Relaxed structures from a DFT study of the Σ31 (7-32)[11-2] symmetric tilt grain boundary in fcc Rh

They can include metastable forms and reference structures, such as a clean host or a free molecule. Learned potentials proposed many of the starting structures, and made any amorphous part.

One form of the boundary (Rh98), relaxed in r2SCAN:
98
Lattice="4.6548 0 0 -1.5516 12.2173 0 0 0 24.0409" pbc="T T T"
Rh 2.336 11.797 0.11
Rh 3.118 9.202 0.339
Rh -0.772 6.684 0.501
Rh -0.002 4.172 0.659
Rh 0.753 1.628 0.948
Rh 0.012 11.193 1.294
Rh 0.787 8.611 1.542
Rh 1.552 6.109 1.717
Rh 2.316 3.606 1.891
Rh 3.091 1.025 2.139
Rh 2.35 10.59 2.485
Rh 3.105 8.045 2.774
Rh 3.875 5.533 2.932
Rh -0.015 3.016 3.094
Rh 0.768 0.42 3.323
Rh 0.031 9.995 3.675
Rh 0.774 7.475 3.995
Rh 1.545 4.965 4.138
Rh 2.303 2.419 4.247
Rh 1.571 12.005 4.523
Rh 2.33 9.441 5.005
Rh 3.083 6.891 5.272
Rh -0.024 1.816 5.44
Rh 3.853 4.348 5.362
Rh -0.758 11.45 5.654
Rh 0.059 8.849 6.208
Rh 0.73 6.248 6.391
Rh 2.306 1.2 6.499
Rh 1.519 3.712 6.455
Rh 4.57 0.551 7.727
Rh 3.857 3.08 7.727
Rh 3.09 5.577 7.727
Rh 2.151 7.934 7.727
Rh 3.043 10.166 7.727
Rh 0.786 11.039 7.727
Rh 2.306 1.2 8.954
Rh 1.519 3.712 8.999
Rh 0.73 6.248 9.062
Rh 0.059 8.849 9.245
Rh -0.758 11.45 9.799
Rh -0.024 1.816 10.014
Rh 3.853 4.348 10.091
Rh 3.083 6.891 10.181
Rh 2.33 9.441 10.448
Rh 1.571 12.005 10.931
Rh 2.303 2.419 11.206
Rh 1.545 4.965 11.315
Rh 0.774 7.475 11.458
Rh 0.031 9.995 11.779
Rh 0.768 0.42 12.13
Rh -0.015 3.016 12.36
Rh 3.875 5.533 12.521
Rh 3.105 8.045 12.679
Rh 2.35 10.59 12.968
Rh 3.091 1.025 13.314
Rh 2.316 3.606 13.563
Rh 1.552 6.109 13.737
Rh 0.787 8.611 13.911
Rh 0.012 11.193 14.159
Rh 0.753 1.628 14.505
Rh -0.002 4.172 14.795
Rh -0.772 6.684 14.952
Rh 3.118 9.202 15.114
Rh 2.336 11.797 15.344
Rh 3.072 2.223 15.695
Rh 2.329 4.742 16.016
Rh 1.559 7.252 16.159
Rh 0.8 9.799 16.268
Rh 1.532 0.212 16.543
Rh 0.773 2.777 17.026
Rh 0.02 5.326 17.293
Rh -0.749 7.869 17.383
Rh 3.128 10.401 17.46
Rh 3.861 0.767 17.675
Rh 3.044 3.368 18.229
Rh 2.373 5.969 18.412
Rh 1.584 8.505 18.475
Rh 0.797 11.017 18.52
Rh 2.317 1.178 19.747
Rh 0.061 2.052 19.747
Rh 0.952 4.284 19.747
Rh 0.013 6.64 19.747
Rh -0.754 9.138 19.747
Rh -1.466 11.666 19.747
Rh 1.584 8.505 21.019
Rh 0.797 11.017 20.974
Rh 2.373 5.969 21.083
Rh 3.044 3.368 21.265
Rh 3.861 0.767 21.82
Rh 3.128 10.401 22.034
Rh -0.749 7.869 22.112
Rh 0.02 5.326 22.202
Rh 0.773 2.777 22.469
Rh 1.532 0.212 22.951
Rh 0.8 9.799 23.227
Rh 1.559 7.252 23.336
Rh 2.329 4.742 23.479
Rh 3.072 2.223 23.799

One form of the boundary (Rh190), relaxed in r2SCAN:
190
Lattice="9.3096 0 0 3.1032 12.2173 0 0 0 23.4463" pbc="T T T"
Rh 3.486 3.811 0.263
Rh 8.138 3.814 0.265
Rh 4.258 1.259 0.483
Rh 8.91 1.263 0.49
Rh 3.502 10.954 0.597
Rh 8.155 10.958 0.604
Rh 4.275 8.404 0.822
Rh 8.927 8.406 0.824
Rh 5.055 5.808 1.144
Rh 9.703 5.802 1.152
Rh 1.143 3.237 1.503
Rh 5.797 3.243 1.5
Rh 1.931 0.689 1.681
Rh 6.583 0.696 1.682
Rh 5.828 10.365 1.781
Rh 10.482 10.365 1.78
Rh 6.607 7.798 2.03
Rh 11.251 7.798 2.027
Rh 2.73 5.194 2.359
Rh 7.38 5.182 2.389
Rh 3.472 2.655 2.696
Rh 8.125 2.663 2.707
Rh 4.262 0.125 2.86
Rh 8.914 0.116 2.858
Rh 3.491 9.794 2.955
Rh 8.143 9.791 2.954
Rh 4.299 7.173 3.214
Rh 8.952 7.164 3.231
Rh 9.674 4.632 3.734
Rh 5.008 4.631 3.758
Rh 1.14 2.068 3.979
Rh 5.792 2.077 3.99
Rh 5.81 9.187 4.139
Rh 10.461 9.192 4.137
Rh 5.036 11.734 4.071
Rh 9.681 11.728 4.065
Rh 2.018 6.614 4.381
Rh 6.591 6.588 4.376
Rh 2.733 4.007 4.919
Rh 7.34 4.039 4.961
Rh 3.47 1.45 5.104
Rh 8.105 1.413 5.081
Rh 7.353 11.096 5.147
Rh 12.009 11.073 5.145
Rh 3.494 8.54 5.201
Rh 8.121 8.554 5.19
Rh 1.152 0.754 6.405
Rh 5.785 0.812 6.405
Rh 9.515 3.151 6.405
Rh 5.003 3.411 6.405
Rh 10.452 5.411 6.405
Rh 3.864 5.956 6.405
Rh 8.071 6.113 6.405
Rh 5.756 7.858 6.405
Rh 10.404 7.955 6.405
Rh 5.044 10.432 6.405
Rh 9.68 10.468 6.405
Rh 3.494 8.54 7.609
Rh 8.121 8.554 7.62
Rh 3.47 1.45 7.706
Rh 8.105 1.413 7.729
Rh 7.353 11.096 7.664
Rh 12.009 11.073 7.665
Rh 7.34 4.039 7.849
Rh 2.733 4.007 7.891
Rh 2.018 6.614 8.429
Rh 6.591 6.588 8.434
Rh 5.81 9.187 8.671
Rh 10.461 9.192 8.673
Rh 5.036 11.734 8.739
Rh 9.681 11.728 8.745
Rh 1.14 2.068 8.831
Rh 5.792 2.077 8.82
Rh 5.008 4.631 9.052
Rh 9.674 4.632 9.076
Rh 4.299 7.173 9.596
Rh 8.952 7.164 9.579
Rh 4.262 0.125 9.95
Rh 3.491 9.794 9.855
Rh 8.143 9.791 9.856
Rh 8.914 0.116 9.952
Rh 3.472 2.655 10.114
Rh 8.125 2.663 10.103
Rh 7.38 5.182 10.421
Rh 2.73 5.194 10.451
Rh 6.607 7.798 10.78
Rh 11.251 7.798 10.783
Rh 5.828 10.365 11.029
Rh 10.482 10.365 11.03
Rh 1.931 0.689 11.129
Rh 6.583 0.696 11.128
Rh 1.143 3.237 11.307
Rh 5.797 3.243 11.31
Rh 5.055 5.808 11.666
Rh 9.703 5.802 11.658
Rh 4.275 8.404 11.988
Rh 8.927 8.406 11.986
Rh 3.502 10.954 12.213
Rh 8.155 10.958 12.206
Rh 4.258 1.259 12.327
Rh 8.91 1.263 12.32
Rh 3.486 3.811 12.547
Rh 8.138 3.814 12.545
Rh 2.71 6.415 12.875
Rh 7.358 6.409 12.867
Rh 6.616 8.974 13.224
Rh 11.27 8.98 13.226
Rh 5.83 11.521 13.405
Rh 10.482 11.528 13.404
Rh 1.931 1.853 13.503
Rh 6.584 1.852 13.504
Rh 1.162 4.42 13.75
Rh 5.805 4.42 13.753
Rh 5.033 7.036 14.112
Rh 9.683 7.023 14.082
Rh 4.288 9.554 14.43
Rh 8.941 9.562 14.419
Rh 3.499 12.101 14.581
Rh 8.151 12.092 14.583
Rh 4.27 2.426 14.678
Rh 8.922 2.424 14.678
Rh 8.113 5.044 14.937
Rh 3.461 5.053 14.954
Rh 2.739 7.586 15.458
Rh 7.405 7.586 15.482
Rh 6.621 10.14 15.713
Rh 11.272 10.149 15.702
Rh 2.732 0.489 15.788
Rh 7.377 0.483 15.794
Rh 1.951 3.025 15.86
Rh 6.602 3.03 15.862
Rh 5.822 5.629 16.099
Rh 10.395 5.603 16.105
Rh 9.68 8.211 16.642
Rh 5.073 8.178 16.684
Rh 4.308 10.805 16.804
Rh 8.943 10.768 16.827
Rh 0.403 1.144 16.868
Rh 5.059 1.122 16.87
Rh 4.292 3.664 16.913
Rh 8.918 3.677 16.924
Rh 2.732 1.749 18.128
Rh 7.369 1.785 18.128
Rh 2.009 4.262 18.128
Rh 6.657 4.359 18.128
Rh 4.342 6.104 18.128
Rh 8.549 6.261 18.128
Rh 1.961 6.806 18.128
Rh 7.41 8.806 18.128
Rh 2.897 9.067 18.128
Rh 6.628 11.405 18.128
Rh 11.261 11.463 18.128
Rh 4.292 3.664 19.343
Rh 8.918 3.677 19.332
Rh 0.403 1.144 19.388
Rh 5.059 1.122 19.387
Rh 8.943 10.768 19.429
Rh 4.308 10.805 19.453
Rh 5.073 8.178 19.573
Rh 9.68 8.211 19.615
Rh 5.822 5.629 20.157
Rh 10.395 5.603 20.152
Rh 1.951 3.025 20.396
Rh 6.602 3.03 20.395
Rh 2.732 0.489 20.468
Rh 7.377 0.483 20.462
Rh 6.621 10.14 20.543
Rh 11.272 10.149 20.554
Rh 2.739 7.586 20.799
Rh 7.405 7.586 20.775
Rh 8.113 5.044 21.319
Rh 3.461 5.053 21.302
Rh 4.27 2.426 21.579
Rh 8.922 2.424 21.578
Rh 3.499 12.101 21.675
Rh 8.151 12.092 21.673
Rh 4.288 9.554 21.826
Rh 8.941 9.562 21.837
Rh 5.033 7.036 22.144
Rh 9.683 7.023 22.174
Rh 1.162 4.42 22.507
Rh 5.805 4.42 22.503
Rh 1.931 1.853 22.753
Rh 6.584 1.852 22.752
Rh 5.83 11.521 22.851
Rh 10.482 11.528 22.852
Rh 6.616 8.974 23.033
Rh 11.27 8.98 23.03
Rh 2.71 6.415 23.381
Rh 7.358 6.409 23.389

One form of the boundary (Rh98), relaxed in r2SCAN:
98
Lattice="4.6548 0 0 -1.5516 12.2173 0 0 0 24.1545" pbc="T T T"
Rh 3.488 0.3 0.077
Rh 2.729 9.876 0.375
Rh 3.506 7.352 0.561
Rh -0.403 4.865 0.763
Rh 0.375 2.341 0.949
Rh -0.385 11.917 1.247
Rh 0.407 9.29 1.569
Rh 1.162 6.786 1.811
Rh 1.922 4.293 1.983
Rh 2.693 1.748 2.134
Rh 1.952 11.291 2.441
Rh 2.733 8.699 2.78
Rh 3.479 6.215 3.039
Rh -0.399 3.707 3.165
Rh 0.361 1.153 3.28
Rh -0.346 10.664 3.64
Rh 0.369 8.164 4.15
Rh 1.149 5.646 4.314
Rh 2.685 0.539 4.448
Rh 1.919 3.106 4.375
Rh 2.013 10.065 4.88
Rh 2.689 7.584 5.346
Rh 4.239 2.443 5.446
Rh 3.474 5.008 5.415
Rh -1.206 12.109 5.504
Rh 1.928 1.812 6.701
Rh 1.132 4.358 6.701
Rh 0.338 6.947 6.701
Rh -0.636 9.488 6.701
Rh 1.061 11.513 6.701
Rh -1.206 12.109 7.897
Rh 4.239 2.443 7.955
Rh 3.474 5.008 7.987
Rh 2.689 7.584 8.055
Rh 2.013 10.065 8.521
Rh 2.685 0.539 8.953
Rh 1.919 3.106 9.026
Rh 1.149 5.646 9.087
Rh 0.369 8.164 9.252
Rh -0.346 10.664 9.761
Rh 0.361 1.153 10.122
Rh -0.399 3.707 10.237
Rh 3.479 6.215 10.362
Rh 2.733 8.699 10.621
Rh 1.952 11.291 10.96
Rh 2.693 1.748 11.267
Rh 1.922 4.293 11.418
Rh 1.162 6.786 11.59
Rh 0.407 9.29 11.832
Rh -0.385 11.917 12.154
Rh 0.375 2.341 12.452
Rh -0.403 4.865 12.638
Rh 3.506 7.352 12.84
Rh 2.729 9.876 13.026
Rh 3.488 0.3 13.324
Rh 2.696 2.928 13.646
Rh 1.941 5.431 13.888
Rh 1.181 7.924 14.06
Rh 0.41 10.47 14.211
Rh 1.151 0.927 14.518
Rh 0.37 3.519 14.858
Rh -0.376 6.002 15.117
Rh 3.502 8.51 15.242
Rh 2.742 11.064 15.357
Rh 3.449 1.553 15.717
Rh 2.734 4.053 16.227
Rh 1.955 6.571 16.391
Rh 1.184 9.111 16.452
Rh 0.419 11.678 16.525
Rh 1.09 2.153 16.957
Rh 0.414 4.633 17.423
Rh -0.371 7.21 17.492
Rh -1.136 9.774 17.523
Rh 4.309 0.108 17.582
Rh 2.042 0.704 18.778
Rh 3.739 2.729 18.778
Rh 2.765 5.271 18.778
Rh 1.971 7.859 18.778
Rh 1.175 10.406 18.778
Rh 4.309 0.108 19.974
Rh -1.136 9.774 20.032
Rh 0.414 4.633 20.132
Rh -0.371 7.21 20.064
Rh 1.09 2.153 20.599
Rh 0.419 11.678 21.03
Rh 1.184 9.111 21.103
Rh 1.955 6.571 21.164
Rh 2.734 4.053 21.329
Rh 3.449 1.553 21.839
Rh 2.742 11.064 22.199
Rh 3.502 8.51 22.314
Rh -0.376 6.002 22.439
Rh 0.37 3.519 22.698
Rh 1.151 0.927 23.038
Rh 0.41 10.47 23.344
Rh 1.181 7.924 23.495
Rh 1.941 5.431 23.668
Rh 2.696 2.928 23.91

One form of the boundary (Rh94), relaxed in r2SCAN:
94
Lattice="4.6548 0 0 -1.5516 12.2173 0 0 0 23.2522" pbc="T T T"
Rh 3.476 3.832 0.268
Rh 4.252 1.268 0.509
Rh -1.149 10.949 0.613
Rh -0.373 8.386 0.854
Rh 0.393 5.805 1.168
Rh 1.138 3.258 1.505
Rh 1.929 0.7 1.691
Rh 1.175 10.363 1.791
Rh 1.951 7.768 2.074
Rh 2.717 5.187 2.41
Rh 3.469 2.668 2.71
Rh 4.265 0.124 2.86
Rh -1.164 9.791 2.954
Rh -0.352 7.136 3.268
Rh 0.352 4.632 3.804
Rh 1.149 2.089 3.984
Rh 1.154 9.184 4.129
Rh 0.384 11.747 4.061
Rh 2.004 6.533 4.507
Rh 2.677 4.048 4.996
Rh 3.48 1.448 5.085
Rh 2.706 11.083 5.125
Rh 3.468 8.536 5.18
Rh 1.144 0.796 6.374
Rh 0.327 3.408 6.374
Rh -0.7 5.952 6.374
Rh 1.075 7.926 6.374
Rh 0.392 10.45 6.374
Rh 3.468 8.536 7.568
Rh 2.706 11.083 7.624
Rh 3.48 1.448 7.663
Rh 2.677 4.048 7.752
Rh 2.004 6.533 8.241
Rh 1.154 9.184 8.619
Rh 0.384 11.747 8.688
Rh 1.149 2.089 8.764
Rh 0.352 4.632 8.944
Rh -0.352 7.136 9.481
Rh -1.164 9.791 9.794
Rh 4.265 0.124 9.888
Rh 3.469 2.668 10.038
Rh 2.717 5.187 10.339
Rh 1.951 7.768 10.674
Rh 1.175 10.363 10.957
Rh 1.929 0.7 11.057
Rh 1.138 3.258 11.243
Rh 0.393 5.805 11.581
Rh -0.373 8.386 11.894
Rh -1.149 10.949 12.135
Rh 4.252 1.268 12.239
Rh 3.476 3.832 12.48
Rh 2.71 6.412 12.794
Rh 1.965 8.959 13.131
Rh 1.175 11.518 13.317
Rh 1.928 1.854 13.417
Rh 1.152 4.449 13.7
Rh 0.386 7.031 14.036
Rh -0.366 9.549 14.336
Rh -1.162 12.093 14.486
Rh 4.267 2.426 14.58
Rh 3.456 5.082 14.894
Rh 2.751 7.585 15.43
Rh 1.955 10.129 15.61
Rh 2.72 0.47 15.687
Rh 1.949 3.033 15.755
Rh 1.099 5.684 16.133
Rh 0.427 8.169 16.623
Rh -0.377 10.769 16.711
Rh 0.397 1.134 16.751
Rh -0.365 3.681 16.806
Rh 2.711 1.767 18
Rh 2.029 4.292 18
Rh 3.803 6.265 18
Rh 2.776 8.81 18
Rh 1.959 11.422 18
Rh 0.397 1.134 19.25
Rh -0.365 3.681 19.194
Rh -0.377 10.769 19.289
Rh 0.427 8.169 19.378
Rh 1.099 5.684 19.867
Rh 1.949 3.033 20.245
Rh 2.72 0.47 20.314
Rh 1.955 10.129 20.39
Rh 2.751 7.585 20.57
Rh 3.456 5.082 21.107
Rh 4.267 2.426 21.421
Rh -1.162 12.093 21.514
Rh -0.366 9.549 21.664
Rh 0.386 7.031 21.965
Rh 1.152 4.449 22.3
Rh 1.928 1.854 22.583
Rh 1.175 11.518 22.683
Rh 1.965 8.959 22.869
Rh 2.71 6.412 23.207

One form of the boundary (Rh196), relaxed in r2SCAN:
196
Lattice="9.3096 0 0 -1.5516 12.2173 0 0 0 24.1691" pbc="T T T"
Rh 3.128 4.483 0.261
Rh 7.772 4.473 0.335
Rh 3.897 1.915 0.534
Rh 8.524 1.938 0.599
Rh 7.754 11.637 0.761
Rh 3.09 11.654 0.788
Rh -0.792 9.12 0.926
Rh 3.864 9.13 0.941
Rh -0.011 6.555 1.111
Rh 4.647 6.518 1.166
Rh 0.798 3.881 1.461
Rh 5.464 3.869 1.524
Rh 1.552 1.336 1.763
Rh 6.196 1.368 1.854
Rh 0.764 11.065 1.971
Rh 5.418 11.064 1.985
Rh 1.538 8.531 2.09
Rh 6.193 8.526 2.107
Rh 2.338 5.97 2.25
Rh 6.985 5.886 2.368
Rh 3.162 3.248 2.66
Rh 7.729 3.341 2.899
Rh 3.856 0.78 3.124
Rh 8.507 0.778 3.102
Rh 3.078 10.471 3.216
Rh 7.746 10.468 3.22
Rh -0.801 7.926 3.294
Rh 3.865 7.917 3.285
Rh 0.003 5.384 3.43
Rh 4.662 5.274 3.554
Rh 0.833 2.669 3.926
Rh 5.378 2.736 4.131
Rh 1.52 0.19 4.264
Rh 6.173 0.153 4.253
Rh 0.754 9.835 4.309
Rh 5.405 9.818 4.307
Rh 2.286 4.714 4.447
Rh 1.535 7.274 4.353
Rh 6.174 7.263 4.354
Rh 7.541 1.983 5.58
Rh 2.999 2.14 5.58
Rh -0.484 4.117 5.58
Rh 6.309 4.743 5.58
Rh 8.458 6.618 5.58
Rh 3.866 6.668 5.58
Rh 3.082 9.187 5.58
Rh 7.729 9.186 5.58
Rh 2.287 11.741 5.58
Rh 6.941 11.749 5.58
Rh 2.286 4.714 6.713
Rh 1.535 7.274 6.806
Rh 6.174 7.263 6.805
Rh 1.52 0.19 6.895
Rh 6.173 0.153 6.907
Rh 0.754 9.835 6.85
Rh 5.405 9.818 6.852
Rh 5.378 2.736 7.029
Rh 0.833 2.669 7.234
Rh 4.662 5.274 7.605
Rh 0.003 5.384 7.729
Rh -0.801 7.926 7.866
Rh 3.865 7.917 7.874
Rh 3.078 10.471 7.944
Rh 7.746 10.468 7.939
Rh 3.856 0.78 8.035
Rh 8.507 0.778 8.058
Rh 7.729 3.341 8.26
Rh 3.162 3.248 8.499
Rh 6.985 5.886 8.792
Rh 2.338 5.97 8.909
Rh 1.538 8.531 9.069
Rh 6.193 8.526 9.052
Rh 0.764 11.065 9.188
Rh 5.418 11.064 9.174
Rh 6.196 1.368 9.305
Rh 1.552 1.336 9.396
Rh 5.464 3.869 9.635
Rh 0.798 3.881 9.698
Rh 4.647 6.518 9.993
Rh -0.011 6.555 10.048
Rh -0.792 9.12 10.234
Rh 3.864 9.13 10.218
Rh 7.754 11.637 10.398
Rh 3.09 11.654 10.371
Rh 3.897 1.915 10.625
Rh 8.524 1.938 10.56
Rh 7.772 4.473 10.824
Rh 3.128 4.483 10.898
Rh 6.966 7.126 11.172
Rh 2.309 7.159 11.234
Rh 1.536 9.717 11.442
Rh 6.195 9.713 11.416
Rh 6.974 0.01 11.59
Rh 0.784 12.208 11.654
Rh 1.563 2.504 11.828
Rh 6.222 2.501 11.802
Rh 5.449 5.058 12.01
Rh 0.792 5.091 12.072
Rh 4.63 7.734 12.346
Rh -0.014 7.745 12.419
Rh 3.861 10.302 12.619
Rh -0.766 10.279 12.683
Rh 0.004 0.581 12.845
Rh 4.668 0.563 12.873
Rh 3.894 3.087 13.025
Rh 8.55 3.097 13.01
Rh 7.769 5.662 13.196
Rh 3.111 5.7 13.251
Rh 6.96 8.337 13.546
Rh 2.294 8.348 13.608
Rh 6.206 10.881 13.847
Rh 1.562 10.85 13.939
Rh 2.34 1.153 14.069
Rh 6.994 1.152 14.056
Rh 1.565 3.692 14.192
Rh 6.22 3.686 14.175
Rh 5.42 6.247 14.335
Rh 0.773 6.331 14.452
Rh 4.596 8.969 14.745
Rh 0.029 8.876 14.984
Rh -0.749 11.439 15.186
Rh 3.902 11.437 15.209
Rh 0.012 1.749 15.305
Rh 4.68 1.747 15.3
Rh 3.893 4.3 15.37
Rh 8.559 4.292 15.378
Rh 7.755 6.834 15.515
Rh 3.096 6.943 15.639
Rh 6.925 9.548 16.01
Rh 2.38 9.481 16.215
Rh 6.238 12.027 16.349
Rh 1.585 12.064 16.337
Rh 2.353 2.4 16.392
Rh 7.004 2.382 16.394
Rh 6.223 4.943 16.437
Rh 1.584 4.955 16.439
Rh 5.472 7.503 16.531
Rh 0.817 0.468 17.664
Rh 5.471 0.476 17.664
Rh 0.029 3.032 17.664
Rh 4.676 3.03 17.664
Rh 3.892 5.55 17.664
Rh -0.7 5.599 17.664
Rh 1.449 7.475 17.664
Rh 8.242 8.101 17.664
Rh 4.759 10.077 17.664
Rh 0.217 10.234 17.664
Rh 5.472 7.503 18.797
Rh 2.353 2.4 18.936
Rh 7.004 2.382 18.935
Rh 6.223 4.943 18.891
Rh 1.584 4.955 18.89
Rh 6.238 12.027 18.98
Rh 1.585 12.064 18.991
Rh 2.38 9.481 19.113
Rh 6.925 9.548 19.318
Rh 3.096 6.943 19.69
Rh 7.755 6.834 19.813
Rh 0.012 1.749 20.024
Rh 4.68 1.747 20.028
Rh 3.893 4.3 19.958
Rh 8.559 4.292 19.95
Rh -0.749 11.439 20.142
Rh 3.902 11.437 20.12
Rh 0.029 8.876 20.345
Rh 4.596 8.969 20.584
Rh 0.773 6.331 20.876
Rh 5.42 6.247 20.994
Rh 1.565 3.692 21.137
Rh 6.22 3.686 21.154
Rh 2.34 1.153 21.259
Rh 6.994 1.152 21.273
Rh 1.562 10.85 21.39
Rh 6.206 10.881 21.481
Rh 2.294 8.348 21.72
Rh 6.96 8.337 21.783
Rh 3.111 5.7 22.078
Rh 7.769 5.662 22.132
Rh 3.894 3.087 22.303
Rh 8.55 3.097 22.318
Rh 0.004 0.581 22.483
Rh 4.668 0.563 22.456
Rh -0.766 10.279 22.645
Rh 3.861 10.302 22.709
Rh -0.014 7.745 22.909
Rh 4.63 7.734 22.982
Rh 0.792 5.091 23.257
Rh 5.449 5.058 23.318
Rh 1.563 2.504 23.5
Rh 6.222 2.501 23.527
Rh 6.974 0.01 23.739
Rh 0.784 12.208 23.674
Rh 1.536 9.717 23.886
Rh 6.195 9.713 23.913
Rh 2.309 7.159 24.095
Rh 6.966 7.126 24.156

The cleaved cell (Rh98, net moment 2.8 μB), relaxed in r2SCAN:
98
Lattice="4.6548 0 0 -1.5516 12.2173 0 0 0 37.0409" pbc="T T F"
Rh -0.865 10.246 6.89
Rh 4.571 0.565 7.128
Rh 3.808 3.099 7.349
Rh 3.053 5.658 7.561
Rh 2.316 8.243 7.755
Rh 1.483 10.821 7.915
Rh 2.262 1.169 8.151
Rh 1.498 3.729 8.359
Rh 0.742 6.286 8.576
Rh -0.017 8.812 8.856
Rh -0.81 11.408 9.164
Rh -0.033 1.777 9.422
Rh 3.856 4.318 9.639
Rh 3.087 6.856 9.85
Rh 2.29 9.423 10.091
Rh 1.503 12.008 10.363
Rh 2.281 2.365 10.602
Rh 1.519 4.918 10.827
Rh 0.743 7.458 11.035
Rh -0.04 10.028 11.294
Rh 0.72 0.398 11.541
Rh -0.049 2.963 11.792
Rh 3.851 5.492 12.038
Rh 3.073 8.029 12.232
Rh 2.283 10.598 12.463
Rh 3.047 0.985 12.742
Rh 2.275 3.553 13.009
Rh 1.521 6.075 13.252
Rh 0.745 8.602 13.435
Rh -0.047 11.196 13.665
Rh 0.704 1.593 13.972
Rh -0.036 4.136 14.279
Rh -0.8 6.661 14.475
Rh 3.075 9.205 14.625
Rh 2.275 11.806 14.846
Rh 3.023 2.196 15.163
Rh 2.297 4.716 15.495
Rh 1.527 7.233 15.664
Rh 0.763 9.792 15.776
Rh 1.478 0.205 16.039
Rh 0.726 2.752 16.487
Rh -0.008 5.297 16.816
Rh -0.78 7.854 16.893
Rh 3.093 10.397 16.966
Rh 3.802 0.773 17.174
Rh 2.981 3.349 17.691
Rh 2.346 5.954 17.918
Rh 1.555 8.506 17.976
Rh 0.762 11.026 18.02
Rh 0.016 2.079 19.211
Rh -0.775 9.151 19.247
Rh 3.168 11.692 19.241
Rh 2.281 1.196 19.269
Rh 0.961 4.283 19.298
Rh 0.002 6.639 19.252
Rh 1.577 8.522 20.519
Rh 0.791 11.037 20.469
Rh 2.377 5.978 20.604
Rh 3.054 3.371 20.8
Rh 3.865 0.794 21.317
Rh 3.12 10.424 21.531
Rh -0.752 7.89 21.618
Rh 0.02 5.342 21.734
Rh 0.777 2.791 21.992
Rh 1.526 0.242 22.448
Rh 0.794 9.841 22.722
Rh 1.563 7.279 22.833
Rh 2.336 4.752 22.992
Rh 3.079 2.226 23.321
Rh 2.333 11.826 23.652
Rh 3.118 9.238 23.879
Rh -0.763 6.699 24.043
Rh 0.011 4.164 24.238
Rh 0.762 1.615 24.548
Rh 0.006 11.236 24.85
Rh 0.79 8.654 25.071
Rh 1.564 6.125 25.252
Rh 2.326 3.595 25.487
Rh 3.101 1.039 25.733
Rh 2.334 10.653 26.032
Rh 3.124 8.078 26.254
Rh 3.898 5.53 26.437
Rh 0.005 3 26.676
Rh 0.777 0.429 26.939
Rh 0.032 10.049 27.2
Rh 0.809 7.484 27.434
Rh 1.581 4.961 27.637
Rh 2.344 2.392 27.879
Rh 1.576 12.02 28.176
Rh 2.347 9.475 28.477
Rh 3.11 6.907 28.704
Rh 3.867 4.361 28.908
Rh -0.019 1.805 29.124
Rh -0.749 11.448 29.276
Rh 0.002 8.847 29.49
Rh 0.765 6.277 29.72
Rh 1.525 3.753 29.933
Rh 2.287 1.23 30.151

The cleaved cell (Rh98, net moment 3.2 μB), relaxed in r2SCAN:
98
Lattice="4.6548 0 0 -1.5516 12.2173 0 0 0 37.0409" pbc="T T F"
Rh 1.49 3.77 6.551
Rh 0.726 6.284 6.759
Rh -0.042 8.825 6.99
Rh -0.817 11.423 7.242
Rh 0 1.785 7.44
Rh 3.834 4.346 7.575
Rh 3.072 6.894 7.785
Rh 2.304 9.458 7.996
Rh 1.53 12.046 8.265
Rh 2.326 2.359 8.548
Rh 1.548 4.93 8.821
Rh 0.777 7.491 9.045
Rh 0.005 10.039 9.283
Rh 0.768 0.411 9.532
Rh -0.024 2.984 9.779
Rh 3.871 5.517 10.043
Rh 3.093 8.061 10.226
Rh 2.309 10.641 10.443
Rh 3.073 1.026 10.724
Rh 2.302 3.592 11.003
Rh 1.535 6.119 11.21
Rh 0.759 8.646 11.407
Rh -0.019 11.23 11.624
Rh 0.733 1.61 11.918
Rh -0.014 4.151 12.226
Rh -0.788 6.688 12.432
Rh 3.088 9.242 12.583
Rh 2.303 11.824 12.817
Rh 3.055 2.209 13.139
Rh 2.31 4.737 13.461
Rh 1.542 7.27 13.645
Rh 0.772 9.831 13.756
Rh 1.5 0.236 14.018
Rh 0.753 2.781 14.473
Rh 0.002 5.335 14.756
Rh -0.775 7.886 14.851
Rh 3.099 10.421 14.94
Rh 3.835 0.788 15.149
Rh 3.022 3.372 15.669
Rh 2.357 5.976 15.867
Rh 1.558 8.519 15.95
Rh 0.766 11.041 16
Rh 2.283 1.205 17.218
Rh 0.021 2.086 17.219
Rh 0.957 4.295 17.212
Rh -0.008 6.647 17.222
Rh -0.777 9.162 17.221
Rh 3.163 11.701 17.225
Rh 0.777 11.045 18.448
Rh 1.566 8.527 18.493
Rh 2.358 5.979 18.566
Rh 3.018 3.378 18.759
Rh 3.831 0.798 19.292
Rh 3.106 10.423 19.507
Rh -0.766 7.886 19.578
Rh 0.007 5.334 19.671
Rh 0.753 2.783 19.961
Rh 1.5 0.234 20.428
Rh 0.781 9.821 20.696
Rh 1.55 7.264 20.807
Rh 2.317 4.742 20.967
Rh 3.05 2.22 21.304
Rh 2.297 11.837 21.626
Rh 3.096 9.237 21.847
Rh -0.776 6.687 21.99
Rh -0.012 4.159 22.191
Rh 0.731 1.623 22.499
Rh -0.021 11.228 22.808
Rh 0.77 8.637 23.043
Rh 1.544 6.108 23.218
Rh 2.301 3.595 23.437
Rh 3.069 1.026 23.726
Rh 2.308 10.625 24.012
Rh 3.105 8.048 24.222
Rh 3.877 5.521 24.429
Rh -0.024 2.997 24.674
Rh 0.744 0.426 24.933
Rh -0.019 10.055 25.181
Rh 0.773 7.488 25.432
Rh 1.547 4.944 25.636
Rh 2.302 2.393 25.882
Rh 1.525 12.038 26.107
Rh 2.318 9.454 26.387
Rh 3.116 6.896 26.621
Rh 3.881 4.356 26.845
Rh -0.022 1.814 27.045
Rh -0.789 11.447 27.307
Rh 0.017 8.844 27.631
Rh 0.766 6.304 27.88
Rh 1.531 3.765 28.107
Rh 2.274 1.225 28.294
Rh 1.543 10.812 28.549
Rh 2.36 8.277 28.719
Rh 3.075 5.696 28.91
Rh 3.841 3.132 29.142
Rh -0.068 0.619 29.425
Rh -0.813 10.306 29.622
Rh 2.239 0.002 30.49
